Relaxed structures: P63/mmc BN(0001) on R-3 MgPdF6(0001)

8 cells of BN(0001) on 2 of MgPdF6(0001), with [11-20] along [11-20]; the film is strained by −2.9% and −2.9% in the plane and −1.7% along its normal. The learned potential PET-MAD placed the film on the substrate, for up to three pairs of terminations. DFT then relaxed up to 6 Å on each side of the interface, with the rest of the substrate held and the rest of the film rigid, and the same atoms of each slab alone.

The interface (48 B, 48 F, 8 Mg, 48 N and 8 Pd atoms), relaxed in r2SCAN+rVV10:
160
Lattice="-2.4295 4.208 0 -7.2885 -4.208 0 0 0 48" pbc="T T F"
F -6.54 -2.769 6.723
F -3.874 -1.427 6.688
F -6.688 -0.124 6.659
F -3.978 1.546 6.715
F -1.639 2.712 6.734
F -1.579 -0.012 6.771
Mg -4.817 -2.774 7.647
Pd -7.424 -1.48 7.79
Pd -4.732 2.854 7.794
F -5.697 -1.439 8.861
F -8.123 0.014 8.868
F -5.665 1.364 8.852
F -8.089 -2.795 9.008
F -3.245 -0.092 8.977
F -3.226 2.847 8.982
Mg -4.823 0.008 10.114
Mg -0.026 -0.008 10.153
F -6.415 -2.854 11.251
F -4.123 -1.433 11.251
F -6.468 0.08 11.251
F -1.609 0.08 11.251
F -3.986 1.354 11.251
F -1.694 2.775 11.251
Pd -4.859 -2.805 12.367
Pd -2.429 1.403 12.367
F -5.679 -1.482 13.482
F -8.024 0.031 13.482
F -3.165 0.031 13.482
F -5.732 1.451 13.482
F -0.874 1.451 13.482
F -3.25 2.726 13.482
Mg -7.289 -1.403 14.62
Mg -2.429 -1.403 14.62
F -6.553 -2.836 15.758
F -8.898 -1.323 15.758
F -4.039 -1.323 15.758
F -6.415 -0.049 15.758
F -1.556 -0.049 15.758
F -4.123 1.372 15.758
Pd -4.859 0 16.873
Pd 0 0 16.873
F -5.599 -1.356 18.003
F -8.155 0.03 17.979
F -3.306 0.04 17.999
F -5.684 1.313 18.023
F -0.799 1.349 17.958
F -3.178 2.832 17.978
Mg -4.904 -2.813 19.132
Mg -2.387 1.405 19.095
F -6.493 -2.734 20.237
F -1.591 0.009 20.223
F -4.011 -1.383 20.33
F -4.001 1.36 20.315
F -1.644 2.767 20.266
F -6.498 0.022 20.353
Pd -7.404 -1.457 21.419
Pd -2.29 -1.322 21.419
Mg -4.877 -0.018 21.508
F -5.811 -1.377 22.503
F -8.14 -0.154 22.533
F -3.22 -0.028 22.523
F -0.827 1.426 22.493
F -5.48 1.503 22.537
F -3.245 2.901 22.542
B -8.463 -0.7 25.149
B -7.251 -2.805 25.159
N -7.249 -1.402 25.199
B -6.037 -0.703 25.248
N -8.465 0.704 25.19
N -1.177 0.7 25.182
B -7.251 1.403 25.24
B -2.39 1.403 25.195
N -2.389 2.805 25.174
B -3.605 3.506 25.192
N -4.819 -1.402 25.29
B -3.604 -0.7 25.287
N -6.036 0.7 25.288
N -3.606 0.705 25.285
B -4.821 1.405 25.284
N -4.819 2.807 25.287
N -7.243 -2.802 28.422
B -7.243 -1.4 28.44
N -8.457 -0.698 28.422
B -8.458 0.704 28.44
B -1.169 0.704 28.43
N -2.384 1.406 28.448
B -2.384 2.808 28.43
N -3.599 3.51 28.448
B -4.814 -1.4 28.498
N -6.029 -0.699 28.488
N -3.599 -0.698 28.512
B -6.028 0.704 28.498
B -3.598 0.705 28.489
N -7.243 1.406 28.488
N -4.813 1.406 28.513
B -4.813 2.809 28.489
B -7.251 -2.808 31.724
N -7.25 -1.406 31.724
N -4.821 -1.406 31.724
B -8.465 -0.704 31.724
B -6.036 -0.704 31.724
B -3.606 -0.704 31.724
N -8.465 0.698 31.724
N -6.036 0.698 31.724
N -3.606 0.698 31.724
N -1.177 0.698 31.724
B -7.251 1.4 31.724
B -4.821 1.4 31.724
B -2.392 1.4 31.724
N -4.821 2.802 31.724
N -2.391 2.802 31.724
B -3.606 3.504 31.724
N -7.253 -2.807 34.905
B -7.253 -1.404 34.905
B -4.823 -1.404 34.905
N -8.468 -0.703 34.905
N -6.038 -0.703 34.905
N -3.609 -0.703 34.905
B -8.468 0.7 34.905
B -6.038 0.7 34.905
B -3.609 0.7 34.905
B -1.179 0.7 34.905
N -7.253 1.401 34.905
N -4.824 1.401 34.905
N -2.394 1.401 34.905
B -4.823 2.804 34.905
B -2.394 2.804 34.905
N -3.609 3.505 34.905
B -7.241 -2.816 38.172
N -7.241 -1.414 38.172
N -4.811 -1.414 38.172
B -8.456 -0.712 38.172
B -6.026 -0.712 38.172
B -3.596 -0.712 38.172
N -8.455 0.69 38.172
N -6.026 0.69 38.172
N -3.596 0.69 38.172
N -1.167 0.69 38.172
B -7.241 1.392 38.172
B -4.811 1.392 38.172
B -2.382 1.392 38.172
N -4.811 2.794 38.172
N -2.381 2.794 38.172
B -3.596 3.496 38.172
N -7.244 -2.801 41.435
B -7.244 -1.398 41.441
B -4.814 -1.398 41.441
N -8.459 -0.697 41.435
N -6.029 -0.697 41.435
N -3.6 -0.697 41.435
B -8.459 0.706 41.441
B -6.029 0.706 41.441
B -3.599 0.706 41.441
B -1.17 0.706 41.441
N -7.244 1.407 41.435
N -4.815 1.407 41.435
N -2.385 1.407 41.435
B -4.814 2.81 41.441
B -2.385 2.81 41.441
N -3.6 3.511 41.435

The strained slab of P63/mmc BN(0001) alone (48 B and 48 N atoms), relaxed in r2SCAN+rVV10:
96
Lattice="-2.4295 4.208 0 -7.2885 -4.208 0 0 0 30.24" pbc="T T F"
N -4.664 -1.351 6.854
B -5.886 -0.654 6.865
N -5.879 0.753 6.854
B -7.101 1.45 6.865
N -7.105 -1.358 6.954
N -8.32 0.746 6.954
B -7.102 -2.758 7.085
B -8.316 -0.654 7.085
B -3.457 -0.655 7.071
B -4.672 1.449 7.071
N -3.46 0.746 7.194
N -4.674 2.85 7.194
N -1.02 0.752 7.298
B -2.242 1.45 7.292
N -2.235 2.856 7.298
B -3.456 3.554 7.292
B -4.775 -1.401 10.279
N -5.992 -0.701 10.258
B -5.989 0.703 10.278
N -7.207 1.403 10.258
B -7.204 -1.401 10.392
N -3.56 -0.7 10.359
B -8.419 0.703 10.392
B -3.561 0.703 10.431
N -4.775 1.404 10.359
B -4.775 2.807 10.431
N -7.202 -2.802 10.472
N -8.417 -0.699 10.472
B -1.13 0.704 10.538
N -2.348 1.403 10.548
B -2.345 2.808 10.538
N -3.562 3.507 10.548
B -7.206 -2.807 13.69
N -7.206 -1.404 13.69
N -4.776 -1.404 13.69
B -8.421 -0.703 13.69
B -5.991 -0.703 13.69
B -3.562 -0.703 13.69
N -8.42 0.7 13.69
N -5.991 0.7 13.69
N -3.561 0.7 13.69
N -1.132 0.7 13.69
B -7.206 1.401 13.69
B -4.776 1.401 13.69
B -2.347 1.401 13.69
N -4.776 2.804 13.69
N -2.346 2.804 13.69
B -3.562 3.505 13.69
N -7.208 -2.805 16.871
B -7.208 -1.402 16.871
B -4.779 -1.402 16.871
N -8.423 -0.701 16.871
N -5.993 -0.701 16.871
N -3.564 -0.701 16.871
B -8.423 0.702 16.871
B -5.993 0.702 16.871
B -3.564 0.702 16.871
B -1.134 0.702 16.871
N -7.208 1.403 16.871
N -4.779 1.403 16.871
N -2.349 1.403 16.871
B -4.779 2.806 16.871
B -2.349 2.806 16.871
N -3.564 3.507 16.871
B -7.196 -2.814 20.138
N -7.196 -1.412 20.138
N -4.766 -1.412 20.138
B -8.411 -0.711 20.138
B -5.981 -0.711 20.138
B -3.552 -0.711 20.138
N -8.41 0.692 20.138
N -5.981 0.692 20.138
N -3.551 0.692 20.138
N -1.122 0.692 20.138
B -7.196 1.393 20.138
B -4.766 1.393 20.138
B -2.337 1.393 20.138
N -4.766 2.796 20.138
N -2.337 2.796 20.138
B -3.552 3.497 20.138
N -7.199 -2.799 23.401
B -7.199 -1.396 23.407
B -4.769 -1.396 23.407
N -8.414 -0.695 23.401
N -5.984 -0.695 23.401
N -3.555 -0.695 23.401
B -8.414 0.708 23.407
B -5.984 0.708 23.407
B -3.555 0.708 23.407
B -1.125 0.708 23.407
N -7.199 1.409 23.401
N -4.77 1.409 23.401
N -2.34 1.409 23.401
B -4.769 2.812 23.407
B -2.34 2.812 23.407
N -3.555 3.513 23.401
